Relaxed crystal structures

Fe8Pt (I4/mmm), relaxed in r2SCAN:
{"group": "I4/mmm", "cell": {"a": 2.88, "c": 26.516}, "sites": [["Pt", "2a", 0, 0, 0], ["Fe", "4e", 0, 0, 0.4369], ["Fe", "4e", 0, 0, 0.1158], ["Fe", "4e", 0, 0, 0.3304], ["Fe", "4e", 0, 0, 0.2233]]}

Fe17Pt2 (I4/mmm), relaxed in r2SCAN:
{"group": "I4/mmm", "cell": {"a": 2.874, "c": 56.127}, "sites": [["Fe", "2a", 0, 0, 0], ["Fe", "4e", 0, 0, 0.4746], ["Fe", "4e", 0, 0, 0.0509], ["Fe", "4e", 0, 0, 0.4237], ["Fe", "4e", 0, 0, 0.1017], ["Fe", "4e", 0, 0, 0.3728], ["Fe", "4e", 0, 0, 0.1526], ["Fe", "4e", 0, 0, 0.3221], ["Fe", "4e", 0, 0, 0.2036], ["Pt", "4e", 0, 0, 0.2684]]}

Fe17Pt2 (Fmmm), relaxed in r2SCAN:
{"group": "Fmmm", "cell": {"a": 2.895, "b": 4.201, "c": 77.466}, "sites": [["Fe", "4a", 0, 0, 0], ["Fe", "8i", 0, 0, 0.4743], ["Fe", "8i", 0, 0, 0.0514], ["Fe", "8i", 0, 0, 0.4228], ["Fe", "8i", 0, 0, 0.1029], ["Fe", "8i", 0, 0, 0.3714], ["Fe", "8i", 0, 0, 0.1544], ["Fe", "8i", 0, 0, 0.32], ["Fe", "8i", 0, 0, 0.2059], ["Pt", "8i", 0, 0, 0.2664]]}

Fe5Pt2 (I4/mmm), relaxed in r2SCAN:
{"group": "I4/mmm", "cell": {"a": 2.885, "c": 21.776}, "sites": [["Fe", "2a", 0, 0, 0], ["Fe", "4e", 0, 0, 0.4348], ["Fe", "4e", 0, 0, 0.1313], ["Pt", "4e", 0, 0, 0.2972]]}

Fe5Pt3 (P4/mmm), relaxed in r2SCAN:
{"group": "P4/mmm", "cell": {"a": 2.845, "c": 13.045}, "sites": [["Pt", "1a", 0, 0, 0], ["Pt", "2h", 0.5, 0.5, 0.1544], ["Fe", "2g", 0, 0, 0.2773], ["Fe", "2h", 0.5, 0.5, 0.3895], ["Fe", "1b", 0, 0, 0.5]]}

Fe26Pt3 (I4/mmm), relaxed in r2SCAN:
{"group": "I4/mmm", "cell": {"a": 2.859, "c": 86.309}, "sites": [["Pt", "2a", 0, 0, 0], ["Pt", "4e", 0, 0, 0.4768], ["Fe", "4e", 0, 0, 0.0416], ["Fe", "4e", 0, 0, 0.4416], ["Fe", "4e", 0, 0, 0.075], ["Fe", "4e", 0, 0, 0.4084], ["Fe", "4e", 0, 0, 0.1083], ["Fe", "4e", 0, 0, 0.3751], ["Fe", "4e", 0, 0, 0.1416], ["Fe", "4e", 0, 0, 0.3417], ["Fe", "4e", 0, 0, 0.175], ["Fe", "4e", 0, 0, 0.3084], ["Fe", "4e", 0, 0, 0.2083], ["Fe", "4e", 0, 0, 0.275], ["Fe", "4e", 0, 0, 0.2417]]}

Fe26Pt3 (R-3m), relaxed in r2SCAN:
{"group": "R-3m", "cell": {"a": 4.112, "c": 72.718}, "sites": [["Pt", "3a", 0, 0, 0], ["Pt", "6c", 0, 0, 0.4482], ["Fe", "6c", 0, 0, 0.0352], ["Fe", "6c", 0, 0, 0.0686], ["Fe", "6c", 0, 0, 0.1023], ["Fe", "6c", 0, 0, 0.1383], ["Fe", "6c", 0, 0, 0.1721], ["Fe", "6c", 0, 0, 0.2059], ["Fe", "6c", 0, 0, 0.242], ["Fe", "6c", 0, 0, 0.2759], ["Fe", "6c", 0, 0, 0.3098], ["Fe", "6c", 0, 0, 0.3459], ["Fe", "6c", 0, 0, 0.3795], ["Fe", "6c", 0, 0, 0.413], ["Fe", "6c", 0, 0, 0.4834]]}

Fe26Pt3 (R3m), relaxed in r2SCAN:
{"group": "R3m", "cell": {"a": 12.647, "c": 7.827}, "sites": [["Fe", "3a", 0, 0, 0], ["Fe", "3a", 0, 0, 0.6448], ["Pt", "9b", 0.2125, 0.7875, 0.7899], ["Fe", "9b", 0.8952, 0.1048, 0.5149], ["Fe", "9b", 0.1327, 0.8673, 0.5494], ["Fe", "18c", 0.6221, 0.9729, 0.9749], ["Fe", "9b", 0.0624, 0.9376, 0.3162], ["Fe", "9b", 0.1267, 0.8733, 0.0653], ["Fe", "18c", 0.8134, 0.8133, 0.8154]]}
